Relaxed structures: Fm-3m Au(111) on P63/m Sr3GaN3(0001)

7 cells of Au(111) on 1 of Sr3GaN3(0001), with [3-1-2] along [11-20]; the film is strained by −1.9% and −1.9% in the plane and +2.6% along its normal. The learned potential PET-MAD placed the film on the substrate, for up to three pairs of terminations. DFT then relaxed up to 6 Å on each side of the interface, with the rest of the substrate held and the rest of the film rigid, and the same atoms of each slab alone.

The interface (Au35Ga9N27Sr27), relaxed in r2SCAN+rVV10:
98
Lattice="7.5487 0 0 -3.7743 6.5373 0 0 0 48" pbc="T T F"
Ga 3.77 2.177 6.869
N 2.725 0.563 7.033
N 5.687 2.08 7.037
Sr 0.81 2.263 7.019
N 2.894 3.886 7.036
Sr -2.224 4.703 7.021
Sr 1.408 6.108 7.018
N 0.778 2.618 9.644
Ga -0.002 4.359 9.634
N -1.901 4.553 9.644
N 1.117 5.906 9.645
Sr 2.437 0.483 9.669
Sr 5.912 1.869 9.67
Sr 2.974 4.186 9.67
N 2.675 0.616 12.361
N 5.677 2.008 12.361
Ga 3.774 2.179 12.361
Sr 0.797 2.339 12.361
N 2.971 3.913 12.361
Sr -2.147 4.678 12.361
Sr 1.35 6.058 12.361
Sr 2.424 0.479 15.062
Sr 5.922 1.86 15.062
N 0.804 2.625 15.062
Sr 2.977 4.199 15.062
Ga 0 4.358 15.062
N -1.903 4.529 15.062
N 1.099 5.921 15.062
N 2.675 0.616 17.762
N 5.677 2.008 17.762
Ga 3.774 2.179 17.762
Sr 0.797 2.339 17.762
N 2.971 3.913 17.762
Sr -2.147 4.678 17.762
Sr 1.35 6.058 17.762
Sr 2.424 0.479 20.463
Sr 5.922 1.86 20.463
N 0.804 2.625 20.463
Sr 2.977 4.199 20.463
Ga 0 4.358 20.463
N -1.903 4.529 20.463
N 1.099 5.921 20.463
N 2.675 0.616 23.163
N 5.677 2.008 23.163
Ga 3.774 2.179 23.163
Sr 0.797 2.339 23.163
N 2.971 3.913 23.163
Sr -2.147 4.678 23.163
Sr 1.35 6.058 23.163
Sr 2.446 0.486 25.843
Sr 5.908 1.879 25.844
Sr 2.971 4.181 25.844
N 0.786 2.621 25.861
Ga 0.001 4.361 25.873
N -1.898 4.551 25.86
N 1.115 5.911 25.861
N 2.719 0.593 28.427
N 5.687 2.067 28.431
N 2.925 3.901 28.43
Sr 0.742 2.271 28.541
Sr -2.182 4.77 28.539
Sr 1.447 6.053 28.541
Ga 3.777 2.188 28.602
Au 2.664 0.831 30.801
Au 5.505 1.9 30.823
Au 3.166 3.829 30.824
Au 0.006 0.011 31.302
Au -1.612 4.658 31.546
Au 1.061 5.617 31.55
Au 0.558 2.821 31.551
Au 3.755 2.16 33.054
Au 5.917 0.351 33.79
Au 1.118 1.214 33.79
Au 4.259 4.929 33.779
Au -1.16 3.075 33.85
Au 1.655 3.997 33.862
Au -0.54 5.965 33.86
Au 4.296 0.58 36.198
Au -0.557 1.514 36.198
Au 2.139 2.448 36.198
Au 4.835 3.381 36.198
Au -0.018 4.315 36.198
Au 2.679 5.249 36.198
Au -2.174 6.183 36.198
Au 2.685 0.889 38.637
Au 5.381 1.823 38.637
Au 0.528 2.757 38.637
Au 3.224 3.691 38.637
Au -1.629 4.625 38.637
Au 1.067 5.559 38.637
Au 3.763 6.492 38.637
Au 5.921 0.268 41.138
Au 1.068 1.202 41.138
Au 3.764 2.136 41.138
Au -1.089 3.07 41.138
Au 1.607 4.004 41.138
Au 4.303 4.938 41.138
Au -0.55 5.871 41.138

The strained slab of Fm-3m Au(111) alone (Au35), relaxed in r2SCAN+rVV10:
35
Lattice="7.5487 0 0 -3.7743 6.5373 0 0 0 23.04" pbc="T T F"
Au 2.734 0.932 6.632
Au 5.43 1.866 6.632
Au 0.577 2.8 6.632
Au 3.273 3.733 6.632
Au -1.579 4.667 6.631
Au 1.117 5.601 6.631
Au -3.736 6.535 6.632
Au 5.94 0.319 9.107
Au 1.087 1.253 9.107
Au 3.783 2.187 9.107
Au -1.07 3.121 9.107
Au 1.626 4.055 9.108
Au 4.322 4.989 9.107
Au -0.531 5.923 9.107
Au 4.309 0.633 11.523
Au -0.544 1.567 11.523
Au 2.152 2.501 11.523
Au 4.848 3.435 11.523
Au -0.005 4.369 11.523
Au 2.691 5.303 11.523
Au -2.161 6.237 11.523
Au 0.001 0.009 13.962
Au 2.698 0.943 13.962
Au 5.393 1.877 13.962
Au 0.541 2.81 13.962
Au 3.237 3.744 13.962
Au -1.616 4.678 13.962
Au 1.08 5.612 13.962
Au 5.934 0.322 16.463
Au 1.081 1.256 16.463
Au 3.777 2.189 16.463
Au -1.076 3.123 16.463
Au 1.62 4.057 16.463
Au 4.316 4.991 16.463
Au -0.537 5.925 16.463
